Relaxed structures: P41212 SiO2(101) on P63/mmc WSe2(0001)

2 cells of SiO2(101) on 9 of WSe2(0001), with [11-1] along [11-20]; the film is strained by +1.4% and −0.1% in the plane and +0.2% along its normal. The learned potential PET-MAD placed the film on the substrate, for up to three pairs of terminations. DFT then relaxed up to 6 Å on each side of the interface, with the rest of the substrate held and the rest of the film rigid, and the same atoms of each slab alone.

The strained slab of P41212 SiO2(101) alone (80 O and 40 Si atoms), relaxed in r2SCAN+rVV10:
120
Lattice="9.8979 0 0 -4.949 8.5719 0 0 0 33.6" pbc="T T F"
O -0.076 2.622 6.919
O 2.396 6.911 6.919
Si -1.097 2.757 8.048
O 7.471 3.816 7.955
Si 1.377 7.046 8.048
O 0.044 8.102 7.953
O 7.973 1.406 8.543
O 0.549 5.695 8.544
O 2.461 0.186 8.745
O 4.271 1.963 8.667
O 4.937 4.471 8.743
O -3.153 6.249 8.667
Si 3.769 3.434 8.77
Si -3.655 7.719 8.771
Si 4.109 0.35 8.951
Si 6.585 4.635 8.951
O 2.314 3.775 9.132
O 4.787 8.058 9.131
Si 8.214 0.151 9.471
O -0.35 3.327 9.46
Si 0.791 4.438 9.471
O 2.12 7.615 9.462
O 4.415 0.09 10.511
O 6.891 4.376 10.511
O 8.375 0.66 10.994
O 0.952 4.947 10.994
Si 3.948 0.133 12.057
O 2.747 1.215 12.106
Si 6.423 4.419 12.057
O 5.221 5.501 12.106
Si 8.906 0.756 12.486
O 5.878 2.959 12.486
Si 1.483 5.042 12.486
O -1.545 7.245 12.486
O 0.208 1.83 12.591
O 2.682 6.116 12.591
O 2.07 3.612 12.958
O 4.544 7.898 12.958
O 5.152 0.522 13.064
Si 1.738 2.036 13.062
O -2.272 4.808 13.064
Si 4.213 6.322 13.062
O 7.683 1.22 13.433
O 0.26 5.506 13.433
Si 6.148 1.72 13.485
Si -1.276 6.006 13.485
O 1.964 1.527 14.575
O 4.439 5.813 14.575
O 5.808 2.168 14.994
O -1.616 6.454 14.994
Si 1.401 1.601 16.084
O 0.198 2.679 16.13
Si 3.876 5.888 16.084
O 2.672 6.964 16.13
O 0.857 0.143 16.507
Si 6.36 2.226 16.508
O 3.332 4.429 16.507
Si -1.064 6.512 16.508
O 7.559 3.3 16.613
O 0.136 7.586 16.613
O 6.947 0.796 16.98
O -0.477 5.082 16.98
O 2.605 1.992 17.086
Si -0.808 3.506 17.084
O 5.079 6.278 17.086
Si 1.666 7.792 17.084
O 5.137 2.691 17.455
Si 3.601 3.19 17.507
O -2.287 6.977 17.455
Si -3.822 7.476 17.507
O -0.582 2.997 18.597
O 1.892 7.283 18.597
O 3.261 3.638 19.016
O -4.162 7.924 19.016
Si -1.145 3.072 20.105
Si 1.329 7.358 20.105
O -2.349 4.149 20.151
O 0.125 8.435 20.151
O 8.209 1.614 20.529
Si 3.813 3.696 20.529
O 0.785 5.9 20.529
Si -3.61 7.982 20.529
O 2.538 0.485 20.634
O 5.013 4.771 20.634
O 4.4 2.267 21.001
O -3.023 6.553 21.001
Si 4.069 0.691 21.105
O 0.058 3.462 21.107
Si 6.543 4.977 21.105
O 2.533 7.748 21.107
Si 8.48 0.374 21.519
O 2.593 4.152 21.497
Si 1.057 4.66 21.519
O -4.83 8.438 21.497
O 4.265 0.195 22.612
O 6.739 4.481 22.612
O 8.18 0.784 23.058
O 0.757 5.07 23.058
Si 6.388 4.183 24.15
Si -1.035 8.469 24.15
O 5.945 2.665 24.3
O -1.478 6.951 24.3
O 2.561 0.877 24.463
O 5.035 5.163 24.463
Si 8.629 0.709 24.592
Si 1.205 4.995 24.592
Si 1.545 2.001 24.736
Si 4.019 6.287 24.736
O 0.008 1.733 24.81
O 1.945 3.514 24.831
O 2.483 6.019 24.81
O 4.419 7.8 24.831
O 5.1 0.335 25.094
O -2.323 4.621 25.094
O 7.505 1.02 25.639
Si 5.935 1.655 25.643
O 0.082 5.306 25.639
Si -1.488 5.941 25.643
O 5.424 2.336 26.919
O -2 6.622 26.919
